Relaxed surfaces of UF4O (R3m)

Miller indices refer to the conventional cell with roughly a = 13.1 Å, c = 5.7 Å. A slab's termination, or an adsorbate's site, needn't be the most stable one. Unless it was free, the lattice is the bulk crystal's, which may come from another functional.

A (11-20) slab (24 F, 6 O and 6 U atoms), relaxed in r2SCAN+rVV10 with the first 12 atoms held:
36
Lattice="5.535 0 0 1.845 7.6508 0 0 0 28.5169" pbc="T T F"
O 0.669 0.65 12.887
F 4.955 5.498 12.887
F 2.181 5.56 12.887
U 3.662 6.957 12.887
F 3.248 0.534 14.181
F 4.955 2.989 14.336
F 2.181 2.958 14.389
F 3.248 6.592 15.09
U 3.662 2.259 15.599
O 6.204 5.413 15.637
F 5.093 0.525 16.016
F 3.248 4.35 16.384
F 5.624 6.138 7.721
F 2.785 6.782 7.692
O 2.501 1.344 8.716
F 4.769 3.143 8.88
F 2.336 4.204 8.936
U 1.559 6.241 9.116
F 4.934 0.658 9.668
U 3.241 2.335 9.991
O 5.993 5.716 10.394
F 3.157 6.476 10.615
F 1.416 2.563 10.896
F 3.095 0.562 11.543
F 3.984 3.393 11.478
O 2.495 1.588 16.743
U 1.819 6.094 16.8
F 5.014 2.682 17.39
F 5.87 6.821 17.993
F 3.116 6.861 18.028
F 1.468 4.436 18.326
O 4.356 4.543 19.413
F 1.278 1.721 19.514
U 5.523 3.209 19.528
F 4.102 1.907 20.191
F 6.271 3.812 21.32

A (11-20) slab (24 F, 6 O and 6 U atoms), relaxed in r2SCAN+rVV10 with the first 14 atoms held:
36
Lattice="5.535 0 0 1.845 7.6508 0 0 0 28.303" pbc="T T F"
F 1.404 4.36 12.133
F 3.11 6.814 12.287
F 5.87 6.784 12.341
F 5.093 2.766 13.042
O 2.514 1.588 13.589
U 1.817 6.085 13.551
F 3.248 4.35 13.967
F 5.093 0.525 14.336
O 6.204 5.413 14.714
U 3.662 2.259 14.752
F 3.248 6.592 15.261
F 2.181 2.958 15.963
F 4.955 2.989 16.016
F 3.248 0.534 16.17
F 3.698 3.46 5.803
F 6.557 4.302 6.719
U 2.755 3.661 7.583
O 2.254 1.962 7.657
F 3.344 5.541 7.702
F 4.693 3.142 8.699
F 1.6 3.956 9.528
F 0.825 1.519 10.753
U 5.411 3.222 10.848
F 3.644 2.183 10.906
O 4.527 4.746 10.912
O 0.837 0.921 17.391
F 1.799 6.009 17.397
F 4.515 5.344 17.55
U 3.566 7.047 17.456
F 3.445 0.13 18.775
F 2.848 6.967 19.604
F 5.189 1.715 20.601
O 5.944 5.788 20.646
U 6.445 7.487 20.72
F 2.867 0.476 21.584
F 1.853 7.285 22.5

A (41-50) slab (60 F, 15 O and 15 U atoms), relaxed in r2SCAN+rVV10 with the first 45 atoms held:
90
Lattice="5.535 0 0 1.845 20.242 0 0 0 30.1087" pbc="T T F"
F 1.404 0.206 12.44
F 1.404 12.371 12.381
O 4.359 5.292 12.661
F 5.093 10.568 12.719
O 2.514 9.275 12.85
F 3.11 17.485 12.783
F 5.87 17.543 12.803
F 0.336 2.564 13.037
F 3.11 2.576 13.097
F 5.093 8.026 13.208
F 3.11 14.64 13.331
U 1.817 18.864 13.261
F 5.87 14.593 13.371
F 1.404 6.227 13.564
O 6.204 20.133 13.701
F 3.248 11.761 14.112
U 3.662 9.529 14.169
U 1.817 13.537 14.286
F 3.248 7.435 14.944
F 3.248 19.6 14.886
O 6.204 12.522 15.166
F 6.938 17.797 15.223
F 3.11 4.472 15.288
F 5.87 4.53 15.308
O 4.359 16.505 15.354
F 2.181 9.793 15.541
F 4.955 9.805 15.602
F 1.404 15.256 15.712
F 3.11 1.627 15.835
U 1.817 5.851 15.765
F 0.336 1.581 15.875
F 3.248 13.456 16.068
O 0.669 7.12 16.205
F 5.093 18.991 16.616
U 5.507 16.758 16.673
U 1.817 0.524 16.79
F 3.248 6.588 17.39
F 5.093 14.664 17.449
F 1.404 4.784 17.727
O 2.514 19.751 17.67
F 4.955 11.702 17.792
F 2.181 11.76 17.812
O 4.359 3.492 17.858
F 4.026 17.023 18.046
F 6.8 17.034 18.106
O 1.789 15.232 7.51
F 6.519 19.34 8.136
F 3.845 19.607 8.163
F 5.588 11.71 8.616
F 4.068 14.127 8.584
F 3.949 16.966 8.588
U 2.524 15.327 9.11
U 5.188 18.866 9.487
F 6.53 16.879 9.594
F 1.373 13.679 9.955
O 0.658 1.977 10.33
F 4.278 6.549 10.27
F 1.911 10.556 10.342
F 3.085 0.612 10.355
F 4.897 9.611 10.358
F 3.266 3.255 10.504
U 5.732 11.486 10.631
O 4.085 18.389 10.765
F 1.352 7.385 10.918
O 4.279 12.468 10.927
F 3.312 15.522 10.892
F 6.835 19.143 11.02
F 1.133 4.567 11.321
U 1.831 2.296 11.619
U 5.531 6.323 11.834
F 1.402 2.237 18.226
U 3.647 13.102 18.234
F 5.015 8.788 18.313
F 3.189 0.345 18.613
O 2.478 14.384 18.618
F 2.316 9.118 18.947
U 5.509 3.732 19.188
F 5.213 5.996 19.276
U 3.726 7.693 19.319
F 5.161 1.667 20.081
O 2.552 6.639 20.133
F 4.101 12.807 20.2
F 6.867 18.959 20.276
F 3.976 3.999 20.498
F 1.247 3.994 20.629
U 3.703 0.082 20.796
F 4.47 8.466 21.047
F 4.162 18.839 20.971
O 2.513 1.35 21.157
F 4.454 0.049 22.687

A (11-20) slab (36 F, 9 O and 9 U atoms), relaxed in r2SCAN+rVV10 with the first 22 atoms held:
54
Lattice="5.535 0 0 1.845 7.6508 0 0 0 35.1427" pbc="T T F"
F 3.248 0.534 14.181
F 4.955 2.989 14.336
F 2.181 2.958 14.389
F 3.248 6.592 15.09
U 3.662 2.259 15.599
O 6.204 5.413 15.637
F 5.093 0.525 16.016
F 3.248 4.35 16.384
O 2.514 1.588 16.763
U 1.817 6.085 16.8
F 5.093 2.766 17.31
F 5.87 6.784 18.011
F 3.11 6.814 18.064
F 1.404 4.36 18.219
F 1.265 1.673 19.513
F 4.026 1.734 19.513
U 5.507 3.132 19.513
O 4.359 4.475 19.513
F 1.404 4.36 20.807
F 3.11 6.814 20.962
F 5.87 6.784 21.015
F 5.093 2.766 21.716
F 2.756 6.787 7.698
F 5.596 6.127 7.846
O 2.531 1.346 8.773
F 4.81 3.126 8.894
F 2.37 4.201 8.962
U 1.595 6.236 9.173
F 4.977 0.652 9.73
U 3.289 2.344 10.032
O 6.085 5.708 10.497
F 3.252 6.433 10.606
F 1.479 2.595 10.964
F 4.073 3.409 11.495
F 3.112 0.571 11.57
O 0.604 0.46 12.841
F 2.409 5.347 12.873
U 3.731 6.897 12.894
F 5.153 5.58 13.032
U 1.818 6.081 22.223
O 2.485 1.672 22.63
F 3.26 4.357 22.644
F 5.077 0.519 23.006
O 6.2 5.423 23.388
U 3.825 2.342 23.571
F 3.22 6.581 23.964
F 5.365 3.03 24.539
F 2.68 3.262 24.98
F 3.467 0.657 25.075
O 0.833 0.862 25.988
F 4.84 5.459 26.106
U 3.711 7.073 26.114
F 2.118 5.937 26.689
F 4.406 7.532 27.966
